Relaxed structures: Fm-3m K2O(111) on P21 Te2O5(001)

4 cells of K2O(111) on 3 of Te2O5(001), with [10-1] along [010]; the film is strained by +4.5% and +3.9% in the plane and −4.1% along its normal. The learned potential PET-MAD placed the film on the substrate, for up to three pairs of terminations. DFT then relaxed up to 6 Å on each side of the interface, with the rest of the substrate held and the rest of the film rigid, and the same atoms of each slab alone.

The interface (40 K, 110 O and 36 Te atoms), relaxed in r2SCAN+rVV10:
186
Lattice="4.6808 0 0 0 16.1119 0 0 0 53.76" pbc="T T F"
O 1.762 0.84 6.518
O 1.762 6.211 6.518
O 1.762 11.581 6.518
Te 0.272 1.297 7.403
Te 0.272 6.667 7.403
Te 0.272 12.038 7.403
O 0.951 2.681 8.631
O 0.951 8.052 8.631
O 0.951 13.422 8.631
O 0.422 5.297 8.785
O 0.422 10.668 8.785
O 0.422 16.038 8.785
O 2.999 1.237 9.603
O 3.069 3.908 9.64
O 2.999 6.608 9.603
O 3.069 9.278 9.64
O 2.999 11.978 9.603
O 3.069 14.649 9.64
Te 1.829 2.623 10.315
Te 1.829 7.994 10.315
Te 1.829 13.364 10.315
Te 4.152 5.284 10.463
Te 4.152 10.654 10.463
Te 4.152 16.025 10.463
O 0.733 3.983 11.135
O 0.733 9.354 11.135
O 0.733 14.724 11.135
O 0.676 1.296 11.16
O 0.676 6.667 11.16
O 0.676 12.037 11.16
O 2.795 2.541 11.975
O 2.795 7.911 11.975
O 2.795 13.282 11.975
O 3.325 5.239 12.156
O 3.325 10.61 12.156
O 3.325 15.981 12.156
Te 2.35 1.25 13.336
Te 2.35 6.62 13.336
Te 2.35 11.991 13.336
O 3.993 1.565 14.172
O 3.993 6.936 14.172
O 3.993 12.306 14.172
O 1.652 2.971 14.27
O 1.652 8.341 14.27
O 1.652 13.712 14.27
Te 0.009 3.286 15.106
Te 0.009 8.656 15.106
Te 0.009 14.027 15.106
O 0.985 4.667 16.286
O 0.985 10.037 16.286
O 0.985 15.408 16.286
O 0.438 2.013 16.468
O 0.438 7.383 16.468
O 0.438 12.754 16.468
O 3.051 0.617 17.307
O 3.064 3.296 17.269
O 3.051 5.987 17.307
O 3.064 8.667 17.269
O 3.051 11.358 17.307
O 3.064 14.037 17.269
Te 1.836 4.66 17.938
Te 1.836 10.031 17.938
Te 1.836 15.402 17.938
Te 4.176 1.944 18.131
Te 4.176 7.314 18.131
Te 4.176 12.685 18.131
O 0.71 0.617 18.762
O 0.724 3.308 18.8
O 0.71 5.987 18.762
O 0.724 8.679 18.8
O 0.71 11.358 18.762
O 0.724 14.049 18.8
O 2.779 4.591 19.601
O 2.779 9.962 19.601
O 2.779 15.333 19.601
O 3.325 1.937 19.783
O 3.325 7.308 19.783
O 3.325 12.679 19.783
Te 2.35 3.318 20.963
Te 2.35 8.689 20.963
Te 2.35 14.06 20.963
O 3.993 3.634 21.799
O 3.993 9.004 21.799
O 3.993 14.375 21.799
O 1.652 5.039 21.897
O 1.652 10.41 21.897
O 1.652 15.78 21.897
Te 0.009 5.354 22.733
Te 0.009 10.725 22.733
Te 0.009 16.096 22.733
O 0.936 1.337 23.953
O 0.933 6.698 23.952
O 0.895 12.073 24.023
O 0.427 4.056 24.088
O 0.371 9.431 24.117
O 0.419 14.777 24.07
O 3.038 7.955 24.922
O 2.959 10.67 24.92
O 3.065 2.59 25.028
O 2.98 5.294 24.985
O 2.991 13.318 24.969
O 2.976 16.016 24.965
Te 1.781 1.306 25.633
Te 1.787 6.705 25.617
Te 1.774 11.985 25.689
Te 4.123 14.652 25.704
Te 4.177 3.979 25.763
Te 4.085 9.349 25.79
O 0.67 8.027 26.419
O 0.586 16.064 26.428
O 0.704 2.674 26.464
O 0.658 5.354 26.493
O 0.596 10.717 26.508
O 0.68 13.418 26.475
O 2.691 6.656 27.361
O 3.199 9.289 27.381
O 2.697 12.028 27.386
O 3.258 14.62 27.424
O 2.599 1.177 27.467
O 3.291 3.868 27.506
Te 2.104 15.737 28.477
Te 2.59 5.234 28.645
Te 2.45 10.877 28.991
K 0.285 8.221 29.167
O 4.115 5.782 29.443
K 4.508 13.38 29.44
O 4.191 10.744 29.576
O 3.341 15.916 29.789
O 2.086 12.345 30.113
K 3.709 2.166 30.732
K 0.626 5.457 31.628
O 0.7 8.075 32.044
K 0.538 10.573 31.951
O 2.992 4.255 32.247
O 0.523 0.56 32.285
K 2.836 15.476 32.361
K 3.01 7.172 32.664
K 0.842 2.87 33.137
K 0.64 8.356 34.669
K 2.925 12.351 34.712
K 0.545 0.117 34.765
K 3.021 4.383 34.792
O 0.59 11.061 35.526
O 2.972 7.024 35.6
O 2.92 14.916 35.583
O 0.637 2.971 35.703
K 2.955 1.602 36.43
K 0.615 5.63 36.43
K 2.955 9.658 36.43
K 0.615 13.686 36.43
K 0.614 2.945 38.233
K 2.955 6.973 38.233
K 0.614 11.001 38.233
K 2.955 15.029 38.233
O 2.958 1.604 39.087
O 0.617 5.631 39.087
O 2.958 9.659 39.087
O 0.617 13.688 39.087
K 0.615 0.26 39.936
K 2.955 4.287 39.936
K 0.615 8.316 39.936
K 2.955 12.343 39.936
K 2.955 1.602 41.739
K 0.614 5.63 41.739
K 2.955 9.658 41.739
K 0.614 13.686 41.739
O 0.619 0.259 42.582
O 2.959 4.287 42.582
O 0.619 8.315 42.582
O 2.959 12.343 42.582
K 0.613 2.94 43.422
K 2.953 6.968 43.422
K 0.613 10.996 43.422
K 2.953 15.024 43.422
K 0.618 0.245 45.236
K 2.958 4.273 45.236
K 0.618 8.301 45.236
K 2.958 12.329 45.236
O 0.614 2.937 46.087
O 2.954 6.965 46.087
O 0.614 10.993 46.087
O 2.954 15.021 46.087
K 2.956 1.581 47.062
K 0.616 5.609 47.062
K 2.956 9.636 47.062
K 0.616 13.664 47.062

The strained slab of Fm-3m K2O(111) alone (40 K and 20 O atoms), relaxed in r2SCAN+rVV10:
60
Lattice="4.6808 0 0 0 16.1119 0 0 0 30.24" pbc="T T F"
K 2.807 1.544 7.198
K 0.467 5.572 7.198
K 2.807 9.6 7.198
K 0.467 13.627 7.198
O 0.466 0.19 8.124
O 2.807 4.218 8.124
O 0.466 8.246 8.124
O 2.807 12.274 8.124
K 0.466 2.876 8.962
K 2.806 6.904 8.962
K 0.466 10.932 8.962
K 2.806 14.96 8.962
K 0.465 0.185 10.771
K 2.806 4.213 10.771
K 0.465 8.241 10.771
K 2.806 12.269 10.771
O 0.466 2.869 11.618
O 2.806 6.897 11.618
O 0.466 10.925 11.618
O 2.806 14.953 11.618
K 2.806 1.523 12.466
K 0.465 5.551 12.466
K 2.806 9.579 12.466
K 0.465 13.607 12.466
K 0.465 2.866 14.27
K 2.805 6.894 14.27
K 0.465 10.921 14.27
K 2.805 14.95 14.27
O 2.808 1.524 15.124
O 0.468 5.552 15.124
O 2.808 9.58 15.124
O 0.468 13.608 15.124
K 0.465 0.18 15.973
K 2.806 4.208 15.973
K 0.465 8.236 15.973
K 2.806 12.264 15.973
K 2.805 1.523 17.776
K 0.465 5.551 17.776
K 2.805 9.579 17.776
K 0.465 13.607 17.776
O 0.469 0.18 18.619
O 2.81 4.208 18.619
O 0.469 8.236 18.619
O 2.81 12.264 18.619
K 0.464 2.861 19.459
K 2.804 6.889 19.459
K 0.464 10.917 19.459
K 2.804 14.945 19.459
K 0.468 0.166 21.273
K 2.809 4.194 21.273
K 0.468 8.222 21.273
K 2.809 12.25 21.273
O 0.465 2.858 22.124
O 2.805 6.886 22.124
O 0.465 10.914 22.124
O 2.805 14.942 22.124
K 2.807 1.501 23.1
K 0.466 5.529 23.1
K 2.807 9.557 23.1
K 0.466 13.585 23.1
